Relaxed crystal structures

HfFeCo (Imma), relaxed in r2SCAN:
{"group": "Imma", "cell": {"a": 5.059, "b": 4.874, "c": 6.847}, "sites": [["Hf", "4e", 0, 0.25, 0.127], ["Fe", "4b", 0, 0, 0.5], ["Co", "4d", 0.25, 0.25, 0.75]]}
